Relaxed surfaces of NiAl (Pm-3m)

Miller indices refer to the conventional cell with roughly a = 2.9 Å. A slab's termination, or an adsorbate's site, needn't be the most stable one. Unless it was free, the lattice is the bulk crystal's, which may come from another functional.

A (110) slab (5 Al and 5 Ni atoms), relaxed in r2SCAN:
10
Lattice="2.8633 0 0 0 4.0494 0 0 0 22.0788" pbc="T T F"
Al 1.432 0 6.918
Ni 0 2.025 7.094
Ni 0 0 9.035
Al 1.432 2.025 9.009
Al 1.432 0 11.039
Ni 0 2.025 11.039
Ni 0 0 13.044
Al 1.432 2.025 13.07
Ni 0 2.025 14.985
Al 1.432 0 15.161

A (110) slab with F added as an adsorbate (20 Al, 1 F and 20 Ni atoms), relaxed in r2SCAN with the first 24 atoms held:
41
Lattice="5.7267 4.0494 0 -5.7267 4.0494 0 0 0 22.0788" pbc="T T F"
Al -4.295 4.049 5.668
Al -1.432 4.049 5.668
Al 1.432 4.049 5.668
Al 4.295 4.049 5.668
Ni -2.863 2.025 5.844
Ni 0 2.025 5.844
Ni 2.863 2.025 5.844
Ni 0 6.074 5.844
Ni 0 0 7.785
Al -1.432 2.025 7.759
Al 1.432 2.025 7.759
Ni -2.863 4.049 7.785
Ni 0 4.049 7.785
Ni 2.863 4.049 7.785
Al -1.432 6.074 7.759
Al 1.432 6.074 7.759
Ni -2.863 2.025 9.789
Ni 0 2.025 9.789
Ni 2.863 2.025 9.789
Al -4.295 4.049 9.789
Al -1.432 4.049 9.789
Al 1.432 4.049 9.789
Al 4.295 4.049 9.789
Ni 0 6.074 9.789
Al -1.432 2.028 11.826
Al 1.431 2.023 11.787
Ni -2.87 4.048 11.764
Ni 0.006 4.048 11.764
Al -1.432 6.067 11.824
Al 1.432 6.072 11.787
Ni 2.89 4.047 11.864
Ni 5.7 4.047 11.864
Ni 0.04 2.029 13.696
Ni 2.824 2.012 13.695
Ni 0.039 6.061 13.695
Ni 2.823 6.078 13.696
Al -4.265 4.045 13.914
Al -1.432 4.046 13.888
Al 1.402 4.045 13.914
Al 4.295 4.041 14.155
F 4.295 4.072 15.833

A (110) slab with F added as an adsorbate (20 Al, 1 F and 20 Ni atoms), relaxed in r2SCAN with the first 24 atoms held:
41
Lattice="5.7267 4.0494 0 -5.7267 4.0494 0 0 0 22.0788" pbc="T T F"
Al -4.295 4.049 5.668
Al -1.432 4.049 5.668
Al 1.432 4.049 5.668
Al 4.295 4.049 5.668
Ni -2.863 2.025 5.844
Ni 0 2.025 5.844
Ni 2.863 2.025 5.844
Ni 0 6.074 5.844
Ni 0 0 7.785
Al -1.432 2.025 7.759
Al 1.432 2.025 7.759
Ni -2.863 4.049 7.785
Ni 0 4.049 7.785
Ni 2.863 4.049 7.785
Al -1.432 6.074 7.759
Al 1.432 6.074 7.759
Ni -2.863 2.025 9.789
Ni 0 2.025 9.789
Ni 2.863 2.025 9.789
Al -4.295 4.049 9.789
Al -1.432 4.049 9.789
Al 1.432 4.049 9.789
Al 4.295 4.049 9.789
Ni 0 6.074 9.789
Al -1.436 2.025 11.804
Al 1.436 2.025 11.804
Ni -2.873 4.049 11.795
Ni 0 4.049 11.774
Ni 2.873 4.049 11.795
Al -1.436 6.074 11.804
Al 1.436 6.074 11.804
Ni 0 0 11.904
Ni -2.863 2.025 13.721
Ni 2.863 2.025 13.721
Ni 0 2.122 13.667
Ni 0 5.977 13.667
Al -1.474 4.049 13.936
Al 1.474 4.049 13.936
Al -4.309 4.049 14.022
Al 4.309 4.049 14.022
F 0 0 15.315
